Relaxed structures from a DFT study of interstitial He at the 1/2⟨110⟩ edge dislocation in Cu (Fm-3m)

They can include metastable forms and reference structures, such as a clean host or a free molecule. Learned potentials proposed many of the starting structures, and made any amorphous part.

The defect in the dipole's cell (Cu744He), relaxed in PBEsol with the first 504 atoms held:
745
Lattice="39.2928 0 0 0.0652 24.6673 2.1821 0 0 8.7284" pbc="T T T"
Cu 5.089 1.185 0.643
Cu 7.713 1.241 0.63
Cu 12.999 1.242 0.629
Cu 15.63 1.194 0.639
Cu 10.354 1.254 0.627
Cu 18.799 7.198 0.646
Cu 23.487 0.863 0.704
Cu 20.872 0.974 0.684
Cu 2.47 1.083 0.664
Cu 18.251 1.096 0.66
Cu 4.413 7.314 0.707
Cu 16.393 7.328 0.745
Cu 6.801 7.376 0.841
Cu 14.007 7.36 0.882
Cu 9.194 7.347 0.952
Cu 11.606 7.337 0.968
Cu 11.69 3.262 1.247
Cu 1.09 3.043 1.344
Cu 19.637 3.057 1.338
Cu 3.714 3.163 1.313
Cu 6.355 3.248 1.277
Cu 14.358 3.248 1.267
Cu 17.007 3.177 1.303
Cu 9.016 3.266 1.251
Cu 25.071 9.005 1.345
Cu 27.552 8.967 1.328
Cu 30.038 8.955 1.322
Cu 32.524 8.962 1.328
Cu 35.009 8.998 1.342
Cu 22.25 2.94 1.364
Cu 24.846 2.852 1.379
Cu 37.776 2.931 1.367
Cu 22.6 9.085 1.366
Cu 37.483 9.075 1.36
Cu 0.648 9.191 1.385
Cu 20.147 9.207 1.397
Cu 3.089 9.328 1.43
Cu 17.708 9.346 1.448
Cu 5.526 9.432 1.498
Cu 15.269 9.433 1.52
Cu 20.303 15.45 1.482
Cu 2.964 15.559 1.514
Cu 5.437 15.64 1.531
Cu 15.375 15.643 1.532
Cu 17.848 15.568 1.511
Cu 7.921 15.679 1.546
Cu 12.893 15.679 1.548
Cu 10.399 9.442 1.607
Cu 12.832 9.444 1.587
Cu 7.966 9.455 1.571
Cu 10.407 15.689 1.554
Cu 10.356 5.27 1.825
Cu 13.034 5.269 1.841
Cu 4.961 5.233 1.935
Cu 15.742 5.24 1.909
Cu 7.671 5.276 1.856
Cu 21.044 5.02 2.031
Cu 38.989 5.01 2.039
Cu 2.3 5.124 2.001
Cu 18.425 5.138 1.986
Cu 28.745 4.833 2.072
Cu 31.298 4.831 2.073
Cu 23.625 4.925 2.056
Cu 26.189 4.862 2.068
Cu 33.853 4.858 2.071
Cu 36.414 4.918 2.061
Cu 23.883 11.112 2.106
Cu 21.429 11.22 2.137
Cu 38.665 11.208 2.132
Cu 1.818 11.341 2.164
Cu 18.982 11.357 2.171
Cu 4.266 11.46 2.203
Cu 6.72 11.522 2.248
Cu 16.533 11.468 2.212
Cu 21.652 17.459 2.234
Cu 22.181 23.559 2.213
Cu 19.561 23.681 2.189
Cu 3.9 23.779 2.171
Cu 16.947 23.789 2.17
Cu 6.506 23.856 2.16
Cu 9.114 23.892 2.158
Cu 11.727 23.894 2.159
Cu 14.338 23.862 2.16
Cu 9.175 11.532 2.286
Cu 11.625 11.528 2.291
Cu 14.078 11.518 2.26
Cu 19.193 17.585 2.266
Cu 4.123 17.67 2.273
Cu 6.636 17.729 2.274
Cu 14.188 17.732 2.275
Cu 16.699 17.677 2.273
Cu 9.154 17.755 2.276
Cu 11.671 17.755 2.277
Cu 3.779 1.138 2.835
Cu 6.399 1.22 2.817
Cu 14.316 1.224 2.814
Cu 16.941 1.15 2.831
Cu 9.031 1.251 2.81
Cu 11.678 1.251 2.809
Cu 24.998 6.94 2.784
Cu 27.512 6.899 2.781
Cu 30.03 6.886 2.78
Cu 32.547 6.896 2.782
Cu 35.064 6.934 2.784
Cu 22.495 7.017 2.787
Cu 37.572 7.008 2.784
Cu 0.765 7.115 2.794
Cu 20.02 7.13 2.805
Cu 3.209 7.248 2.841
Cu 22.18 0.915 2.877
Cu 1.16 1.023 2.858
Cu 19.562 1.036 2.854
Cu 17.591 7.269 2.869
Cu 22.69 13.235 2.871
Cu 0.561 13.357 2.907
Cu 20.244 13.369 2.907
Cu 3.01 13.484 2.937
Cu 17.794 13.494 2.938
Cu 5.608 7.36 2.953
Cu 15.2 7.36 2.996
Cu 5.47 13.57 2.965
Cu 7.936 13.607 2.993
Cu 10.403 13.612 3.007
Cu 12.869 13.604 2.997
Cu 15.334 13.572 2.97
Cu 20.692 19.578 3.042
Cu 2.738 19.674 3.008
Cu 18.099 19.684 3.009
Cu 5.306 19.753 2.991
Cu 7.864 19.8 2.985
Cu 10.417 19.815 2.985
Cu 12.971 19.803 2.987
Cu 15.529 19.76 2.993
Cu 12.81 7.347 3.118
Cu 7.995 7.365 3.088
Cu 10.399 7.336 3.155
Cu 7.683 3.263 3.444
Cu 10.353 3.264 3.428
Cu 13.026 3.259 3.437
Cu 20.946 2.996 3.534
Cu 39.077 2.984 3.539
Cu 2.4 3.104 3.512
Cu 18.324 3.12 3.504
Cu 5.032 3.214 3.477
Cu 15.685 3.222 3.467
Cu 23.833 9.04 3.537
Cu 26.311 8.982 3.518
Cu 28.795 8.958 3.506
Cu 31.281 8.956 3.506
Cu 33.767 8.975 3.517
Cu 36.248 9.031 3.533
Cu 23.549 2.892 3.555
Cu 21.371 9.142 3.562
Cu 38.715 9.129 3.553
Cu 1.87 9.259 3.587
Cu 18.926 9.278 3.602
Cu 4.307 9.389 3.643
Cu 21.523 15.38 3.643
Cu 14.05 9.445 3.74
Cu 16.489 9.4 3.664
Cu 6.747 9.452 3.719
Cu 19.077 15.513 3.68
Cu 4.199 15.605 3.705
Cu 16.613 15.611 3.704
Cu 6.678 15.664 3.721
Cu 9.164 15.687 3.733
Cu 11.65 15.686 3.735
Cu 14.135 15.665 3.723
Cu 19.487 21.659 3.703
Cu 3.956 21.751 3.683
Cu 6.545 21.821 3.673
Cu 14.296 21.827 3.674
Cu 16.885 21.76 3.683
Cu 9.128 21.856 3.671
Cu 11.711 21.858 3.672
Cu 9.183 9.448 3.778
Cu 11.615 9.441 3.786
Cu 9.018 5.274 4.016
Cu 11.693 5.269 4.009
Cu 17.093 5.196 4.133
Cu 6.315 5.265 4.074
Cu 14.385 5.262 4.051
Cu 24.909 4.889 4.246
Cu 35.132 4.884 4.25
Cu 22.338 4.968 4.228
Cu 37.699 4.961 4.234
Cu 0.993 5.065 4.204
Cu 19.741 5.077 4.194
Cu 3.622 5.183 4.154
Cu 27.468 4.844 4.253
Cu 30.021 4.828 4.255
Cu 32.575 4.841 4.255
Cu 25.114 11.077 4.273
Cu 22.654 11.16 4.304
Cu 0.595 11.273 4.329
Cu 20.205 11.288 4.336
Cu 5.203 23.822 4.347
Cu 15.642 23.831 4.346
Cu 7.809 23.879 4.34
Cu 10.42 23.897 4.341
Cu 13.033 23.882 4.341
Cu 3.041 11.406 4.365
Cu 17.758 11.419 4.373
Cu 5.492 11.499 4.407
Cu 15.305 11.501 4.418
Cu 20.428 17.526 4.438
Cu 20.87 23.62 4.383
Cu 2.595 23.727 4.363
Cu 18.253 23.739 4.361
Cu 7.948 11.531 4.452
Cu 10.4 11.53 4.475
Cu 12.851 11.526 4.461
Cu 2.872 17.626 4.455
Cu 17.949 17.636 4.453
Cu 5.379 17.704 4.455
Cu 7.895 17.745 4.457
Cu 12.93 17.747 4.459
Cu 15.445 17.709 4.456
Cu 10.413 17.758 4.459
Cu 20.872 0.974 5.048
Cu 2.47 1.083 5.029
Cu 18.251 1.096 5.024
Cu 5.089 1.185 5.007
Cu 7.713 1.241 4.994
Cu 12.999 1.242 4.993
Cu 15.63 1.194 5.003
Cu 10.354 1.254 4.991
Cu 26.254 6.915 4.964
Cu 28.771 6.889 4.962
Cu 31.288 6.888 4.963
Cu 33.806 6.911 4.966
Cu 23.744 6.974 4.967
Cu 36.32 6.966 4.966
Cu 21.253 7.069 4.975
Cu 38.819 7.058 4.969
Cu 1.993 7.179 4.992
Cu 18.799 7.198 5.011
Cu 23.487 0.863 5.068
Cu 4.413 7.314 5.071
Cu 16.393 7.328 5.109
Cu 21.467 13.3 5.072
Cu 1.784 13.423 5.105
Cu 19.02 13.436 5.105
Cu 4.239 13.533 5.133
Cu 16.565 13.54 5.136
Cu 6.801 7.376 5.206
Cu 14.007 7.36 5.246
Cu 6.703 13.594 5.162
Cu 9.17 13.612 5.185
Cu 11.636 13.61 5.187
Cu 14.101 13.593 5.167
Cu 19.391 19.634 5.205
Cu 4.023 19.717 5.18
Cu 16.812 19.727 5.182
Cu 6.586 19.781 5.169
Cu 9.141 19.811 5.166
Cu 11.694 19.812 5.167
Cu 14.249 19.785 5.171
Cu 9.194 7.347 5.316
Cu 11.606 7.337 5.332
Cu 6.355 3.248 5.641
Cu 14.358 3.248 5.632
Cu 9.016 3.266 5.615
Cu 11.69 3.262 5.612
Cu 22.25 2.94 5.728
Cu 24.846 2.852 5.743
Cu 37.776 2.931 5.731
Cu 1.09 3.043 5.708
Cu 19.637 3.057 5.702
Cu 3.714 3.163 5.677
Cu 17.007 3.177 5.668
Cu 25.071 9.005 5.709
Cu 27.552 8.967 5.693
Cu 30.038 8.955 5.686
Cu 32.524 8.962 5.692
Cu 35.009 8.998 5.707
Cu 22.6 9.085 5.73
Cu 37.483 9.075 5.724
Cu 0.648 9.191 5.75
Cu 20.147 9.207 5.761
Cu 3.089 9.328 5.794
Cu 17.708 9.346 5.812
Cu 20.303 15.45 5.846
Cu 5.526 9.432 5.862
Cu 15.269 9.433 5.884
Cu 7.966 9.455 5.936
Cu 2.964 15.559 5.878
Cu 5.437 15.64 5.896
Cu 15.375 15.643 5.896
Cu 17.848 15.568 5.875
Cu 7.921 15.679 5.91
Cu 10.407 15.689 5.918
Cu 12.893 15.679 5.912
Cu 20.795 21.598 5.898
Cu 2.658 21.703 5.874
Cu 18.184 21.713 5.874
Cu 5.251 21.791 5.859
Cu 7.837 21.843 5.854
Cu 13.003 21.847 5.855
Cu 15.589 21.798 5.86
Cu 10.42 21.861 5.854
Cu 10.399 9.442 5.971
Cu 12.832 9.444 5.951
Cu 7.671 5.276 6.22
Cu 10.356 5.27 6.189
Cu 13.034 5.268 6.205
Cu 18.425 5.138 6.35
Cu 4.961 5.233 6.299
Cu 15.742 5.24 6.273
Cu 28.745 4.833 6.436
Cu 31.298 4.831 6.437
Cu 23.625 4.925 6.421
Cu 26.189 4.862 6.432
Cu 33.853 4.858 6.435
Cu 36.414 4.918 6.425
Cu 21.044 5.02 6.395
Cu 38.989 5.01 6.403
Cu 2.3 5.124 6.365
Cu 23.883 11.112 6.471
Cu 21.429 11.22 6.501
Cu 38.665 11.208 6.496
Cu 1.818 11.341 6.528
Cu 18.982 11.357 6.535
Cu 3.9 23.779 6.536
Cu 16.947 23.789 6.534
Cu 6.506 23.856 6.524
Cu 9.114 23.892 6.523
Cu 11.727 23.894 6.523
Cu 14.338 23.862 6.525
Cu 4.266 11.46 6.567
Cu 6.72 11.522 6.612
Cu 9.175 11.532 6.65
Cu 14.078 11.518 6.624
Cu 16.533 11.468 6.577
Cu 21.652 17.459 6.599
Cu 19.193 17.585 6.631
Cu 4.123 17.67 6.637
Cu 6.636 17.729 6.638
Cu 14.188 17.732 6.639
Cu 16.699 17.677 6.637
Cu 9.154 17.755 6.641
Cu 11.671 17.755 6.642
Cu 22.181 23.559 6.577
Cu 19.561 23.681 6.553
Cu 11.625 11.528 6.655
Cu 24.998 6.94 7.148
Cu 27.512 6.899 7.145
Cu 30.03 6.886 7.144
Cu 32.547 6.896 7.146
Cu 35.064 6.934 7.148
Cu 37.572 7.008 7.148
Cu 22.18 0.915 7.241
Cu 1.16 1.023 7.222
Cu 19.562 1.036 7.218
Cu 3.779 1.138 7.199
Cu 6.399 1.22 7.181
Cu 14.316 1.224 7.178
Cu 16.941 1.15 7.195
Cu 9.031 1.251 7.173
Cu 11.678 1.251 7.173
Cu 22.495 7.017 7.151
Cu 0.765 7.115 7.157
Cu 20.02 7.13 7.168
Cu 3.209 7.248 7.204
Cu 17.591 7.269 7.233
Cu 22.69 13.235 7.235
Cu 5.608 7.36 7.316
Cu 0.561 13.357 7.271
Cu 20.244 13.369 7.271
Cu 3.01 13.484 7.302
Cu 17.794 13.494 7.303
Cu 5.47 13.57 7.33
Cu 15.334 13.572 7.334
Cu 7.864 19.8 7.349
Cu 10.417 19.815 7.349
Cu 15.2 7.36 7.36
Cu 7.936 13.607 7.357
Cu 10.403 13.612 7.371
Cu 12.869 13.604 7.362
Cu 20.692 19.578 7.406
Cu 2.738 19.674 7.372
Cu 18.099 19.684 7.374
Cu 5.306 19.753 7.355
Cu 12.971 19.803 7.351
Cu 15.529 19.76 7.357
Cu 10.399 7.336 7.519
Cu 12.809 7.347 7.482
Cu 7.995 7.365 7.452
Cu 5.032 3.214 7.841
Cu 15.685 3.222 7.83
Cu 7.683 3.263 7.808
Cu 10.353 3.264 7.792
Cu 13.026 3.259 7.801
Cu 23.549 2.892 7.919
Cu 20.946 2.996 7.898
Cu 39.077 2.984 7.902
Cu 2.4 3.104 7.875
Cu 18.324 3.12 7.868
Cu 23.833 9.04 7.901
Cu 26.311 8.982 7.882
Cu 28.795 8.958 7.869
Cu 31.281 8.956 7.869
Cu 33.767 8.975 7.881
Cu 36.248 9.031 7.896
Cu 21.371 9.142 7.926
Cu 38.715 9.129 7.917
Cu 1.87 9.259 7.951
Cu 18.926 9.278 7.965
Cu 4.307 9.389 8.007
Cu 16.489 9.4 8.028
Cu 21.523 15.379 8.007
Cu 19.077 15.513 8.045
Cu 3.956 21.751 8.048
Cu 6.545 21.821 8.037
Cu 14.296 21.827 8.038
Cu 16.885 21.76 8.048
Cu 9.128 21.856 8.036
Cu 11.711 21.858 8.036
Cu 9.183 9.448 8.142
Cu 14.05 9.445 8.104
Cu 6.747 9.452 8.083
Cu 4.199 15.605 8.07
Cu 16.613 15.611 8.069
Cu 6.678 15.664 8.086
Cu 9.164 15.687 8.098
Cu 11.65 15.686 8.099
Cu 14.135 15.665 8.088
Cu 19.487 21.659 8.067
Cu 11.615 9.441 8.15
Cu 6.315 5.265 8.438
Cu 9.018 5.274 8.38
Cu 11.693 5.269 8.373
Cu 14.385 5.262 8.414
Cu 3.622 5.183 8.518
Cu 17.093 5.196 8.497
Cu 27.468 4.844 8.616
Cu 30.021 4.828 8.618
Cu 32.575 4.841 8.619
Cu 24.909 4.889 8.609
Cu 35.132 4.884 8.613
Cu 22.338 4.968 8.592
Cu 37.699 4.961 8.597
Cu 0.993 5.065 8.568
Cu 19.741 5.077 8.558
Cu 25.114 11.077 8.637
Cu 22.654 11.16 8.668
Cu 0.595 11.273 8.693
Cu 20.205 11.288 8.699
Cu 3.041 11.406 8.729
Cu 17.758 11.419 8.737
Cu 20.87 23.62 8.748
Cu 2.595 23.727 8.727
Cu 18.253 23.739 8.725
Cu 5.203 23.822 8.711
Cu 15.642 23.831 8.711
Cu 7.809 23.879 8.705
Cu 10.42 23.897 8.706
Cu 13.033 23.882 8.706
Cu 5.492 11.499 8.771
Cu 7.948 11.531 8.816
Cu 10.4 11.53 8.839
Cu 12.851 11.526 8.825
Cu 15.305 11.501 8.782
Cu 20.428 17.526 8.803
Cu 2.872 17.626 8.82
Cu 17.949 17.636 8.818
Cu 5.379 17.704 8.82
Cu 7.895 17.745 8.822
Cu 12.93 17.747 8.823
Cu 15.445 17.709 8.821
Cu 10.413 17.758 8.824
Cu 26.254 6.915 9.328
Cu 28.771 6.889 9.326
Cu 31.288 6.888 9.327
Cu 33.806 6.911 9.329
Cu 23.744 6.974 9.331
Cu 36.32 6.966 9.33
Cu 21.253 7.069 9.338
Cu 38.819 7.058 9.332
Cu 1.993 7.179 9.356
Cu 21.467 13.3 9.436
Cu 1.784 13.423 9.47
Cu 19.02 13.436 9.47
Cu 4.239 13.533 9.498
Cu 16.565 13.54 9.501
Cu 6.703 13.594 9.527
Cu 9.17 13.612 9.549
Cu 14.101 13.593 9.532
Cu 4.023 19.717 9.545
Cu 16.812 19.727 9.546
Cu 6.586 19.781 9.534
Cu 9.141 19.811 9.531
Cu 11.694 19.812 9.532
Cu 14.249 19.785 9.536
Cu 11.636 13.61 9.552
Cu 19.391 19.634 9.57
Cu 2.658 21.703 10.239
Cu 18.184 21.713 10.239
Cu 5.251 21.791 10.224
Cu 7.837 21.843 10.218
Cu 13.003 21.847 10.22
Cu 15.589 21.798 10.224
Cu 10.42 21.861 10.219
Cu 20.795 21.598 10.263
Cu 31.326 0.739 0.698
Cu 26.096 0.792 0.708
Cu 28.703 0.759 0.707
Cu 33.923 0.78 0.692
Cu 36.534 0.869 0.691
Cu 39.149 0.973 0.683
Cu 27.434 2.804 1.38
Cu 30.02 2.779 1.379
Cu 32.598 2.794 1.379
Cu 35.179 2.848 1.373
Cu 25.17 15.21 1.378
Cu 34.916 15.199 1.391
Cu 22.738 15.311 1.438
Cu 37.348 15.323 1.447
Cu 0.502 15.442 1.488
He 32.061 19.383 1.831
Cu 31.186 17.199 2.009
Cu 26.431 17.266 2.049
Cu 28.814 17.284 1.968
Cu 26.343 11.049 2.078
Cu 28.809 11.025 2.061
Cu 31.277 11.02 2.063
Cu 33.747 11.039 2.084
Cu 36.211 11.106 2.106
Cu 33.612 17.212 2.071
Cu 24.054 17.326 2.162
Cu 36.006 17.347 2.185
Cu 38.448 17.461 2.235
Cu 27.421 23.412 2.235
Cu 30.053 23.407 2.235
Cu 32.728 23.375 2.207
Cu 24.795 23.466 2.235
Cu 35.363 23.473 2.199
Cu 37.983 23.576 2.201
Cu 1.298 23.68 2.191
Cu 1.627 17.57 2.264
Cu 25.138 13.143 2.832
Cu 27.59 13.105 2.795
Cu 30.041 13.092 2.782
Cu 32.497 13.089 2.807
Cu 34.955 13.137 2.841
Cu 30.022 0.731 2.88
Cu 32.625 0.749 2.877
Cu 24.789 0.825 2.891
Cu 27.397 0.771 2.892
Cu 35.227 0.818 2.874
Cu 37.839 0.915 2.87
Cu 37.405 13.238 2.875
Cu 34.342 19.358 3.04
Cu 36.95 19.472 3.009
Cu 0.206 19.573 3.009
Cu 23.314 19.461 3.1
Cu 25.989 19.383 3.192
Cu 28.661 19.369 3.26
Cu 26.386 15.187 3.528
Cu 28.817 15.178 3.484
Cu 31.248 15.15 3.503
Cu 33.69 15.169 3.549
Cu 31.192 19.326 3.54
Cu 26.141 2.825 3.563
Cu 28.731 2.783 3.56
Cu 31.309 2.779 3.561
Cu 33.887 2.816 3.558
Cu 36.476 2.889 3.552
Cu 23.954 15.251 3.593
Cu 36.127 15.264 3.604
Cu 38.57 15.38 3.651
Cu 1.731 15.502 3.685
Cu 32.776 21.331 3.73
Cu 35.455 21.449 3.702
Cu 22.098 21.54 3.735
Cu 38.075 21.554 3.712
Cu 1.371 21.658 3.702
Cu 24.722 21.436 3.773
Cu 27.362 21.393 3.801
Cu 30.022 21.4 3.8
Cu 27.576 11.034 4.25
Cu 30.043 11.022 4.242
Cu 32.411 17.236 4.186
Cu 27.616 17.273 4.18
Cu 30.002 17.266 4.162
Cu 32.512 11.026 4.255
Cu 34.98 11.068 4.277
Cu 37.438 11.155 4.3
Cu 25.241 17.283 4.288
Cu 34.791 17.287 4.321
Cu 22.855 17.39 4.389
Cu 37.222 17.402 4.392
Cu 0.388 17.514 4.433
Cu 26.102 23.434 4.421
Cu 28.731 23.403 4.422
Cu 31.413 23.363 4.393
Cu 34.042 23.416 4.377
Cu 23.485 23.508 4.408
Cu 36.667 23.515 4.382
Cu 39.284 23.624 4.379
Cu 39.147 0.97 5.046
Cu 26.364 13.12 4.994
Cu 28.816 13.099 4.967
Cu 31.269 13.091 4.976
Cu 33.726 13.109 5.007
Cu 23.913 13.182 5.035
Cu 36.181 13.184 5.04
Cu 28.719 0.736 5.061
Cu 31.323 0.731 5.059
Cu 26.096 0.791 5.074
Cu 33.922 0.778 5.057
Cu 36.532 0.865 5.053
Cu 38.628 13.296 5.074
Cu 35.656 19.417 5.154
Cu 21.994 19.519 5.248
Cu 38.22 19.518 5.185
Cu 1.476 19.622 5.188
Cu 32.906 19.336 5.307
Cu 24.645 19.413 5.324
Cu 27.327 19.37 5.406
Cu 29.954 19.351 5.562
Cu 27.44 2.796 5.741
Cu 30.02 2.776 5.742
Cu 32.596 2.792 5.742
Cu 35.179 2.848 5.737
Cu 25.171 15.21 5.743
Cu 27.603 15.179 5.683
Cu 30.034 15.175 5.667
Cu 32.469 15.164 5.702
Cu 34.911 15.209 5.76
Cu 22.739 15.311 5.802
Cu 37.349 15.321 5.81
Cu 0.503 15.44 5.851
Cu 31.445 21.305 5.924
Cu 34.135 21.402 5.879
Cu 23.41 21.482 5.936
Cu 36.763 21.495 5.89
Cu 0.076 21.603 5.888
Cu 26.038 21.406 5.971
Cu 28.688 21.387 5.988
Cu 28.814 17.266 6.338
Cu 31.224 17.275 6.334
Cu 26.343 11.05 6.442
Cu 28.809 11.025 6.425
Cu 31.277 11.021 6.428
Cu 33.747 11.041 6.447
Cu 26.432 17.269 6.412
Cu 36.212 11.105 6.469
Cu 33.6 17.233 6.453
Cu 24.054 17.327 6.527
Cu 36.011 17.347 6.535
Cu 38.452 17.456 6.597
Cu 1.63 17.569 6.626
Cu 27.418 23.41 6.605
Cu 30.093 23.351 6.573
Cu 32.727 23.373 6.562
Cu 24.795 23.464 6.6
Cu 35.354 23.462 6.564
Cu 37.975 23.567 6.563
Cu 1.295 23.677 6.554
Cu 30.04 13.094 7.146
Cu 30.018 0.736 7.244
Cu 27.409 0.76 7.248
Cu 32.622 0.75 7.243
Cu 35.227 0.822 7.237
Cu 37.838 0.917 7.233
Cu 25.138 13.144 7.196
Cu 27.59 13.107 7.159
Cu 32.497 13.093 7.169
Cu 34.957 13.136 7.204
Cu 37.406 13.238 7.239
Cu 34.441 19.369 7.249
Cu 24.792 0.824 7.255
Cu 36.962 19.465 7.359
Cu 0.206 19.57 7.367
Cu 25.981 19.385 7.546
Cu 23.311 19.462 7.464
Cu 31.457 19.331 7.623
Cu 28.63 19.358 7.619
Cu 28.818 15.182 7.85
Cu 26.144 2.821 7.924
Cu 28.729 2.785 7.924
Cu 31.308 2.781 7.925
Cu 33.886 2.817 7.922
Cu 36.475 2.889 7.916
Cu 26.388 15.189 7.893
Cu 31.246 15.16 7.853
Cu 33.694 15.165 7.913
Cu 23.954 15.253 7.956
Cu 36.131 15.266 7.967
Cu 38.572 15.379 8.015
Cu 1.731 15.501 8.049
Cu 30.078 21.327 8.127
Cu 24.721 21.438 8.137
Cu 32.798 21.35 8.088
Cu 35.455 21.444 8.083
Cu 22.099 21.541 8.099
Cu 38.072 21.551 8.072
Cu 1.371 21.657 8.064
Cu 27.363 21.39 8.166
Cu 27.626 17.27 8.548
Cu 30.03 17.297 8.502
Cu 27.575 11.033 8.613
Cu 30.043 11.021 8.605
Cu 32.512 11.025 8.618
Cu 34.98 11.066 8.64
Cu 32.402 17.2 8.584
Cu 37.439 11.153 8.664
Cu 25.245 17.285 8.653
Cu 34.813 17.291 8.674
Cu 31.407 23.371 8.745
Cu 34.042 23.418 8.747
Cu 36.667 23.516 8.745
Cu 39.282 23.623 8.741
Cu 22.857 17.39 8.753
Cu 37.232 17.401 8.757
Cu 0.393 17.514 8.797
Cu 26.107 23.432 8.786
Cu 28.762 23.375 8.764
Cu 23.486 23.509 8.773
Cu 28.813 13.095 9.329
Cu 31.268 13.087 9.335
Cu 33.385 19.281 9.315
Cu 26.364 13.12 9.359
Cu 33.727 13.104 9.37
Cu 23.912 13.182 9.398
Cu 36.183 13.18 9.402
Cu 38.628 13.297 9.439
Cu 35.747 19.42 9.558
Cu 21.992 19.519 9.612
Cu 38.243 19.522 9.552
Cu 1.48 19.622 9.553
Cu 24.639 19.415 9.687
Cu 27.29 19.371 9.771
Cu 29.865 19.361 9.771
Cu 27.602 15.182 10.048
Cu 30.025 15.159 10.021
Cu 32.466 15.146 10.067
Cu 26.039 21.41 10.338
Cu 28.696 21.392 10.348
Cu 31.338 21.433 10.296
Cu 34.144 21.404 10.276
Cu 23.409 21.483 10.301
Cu 36.789 21.514 10.262
Cu 0.085 21.608 10.253
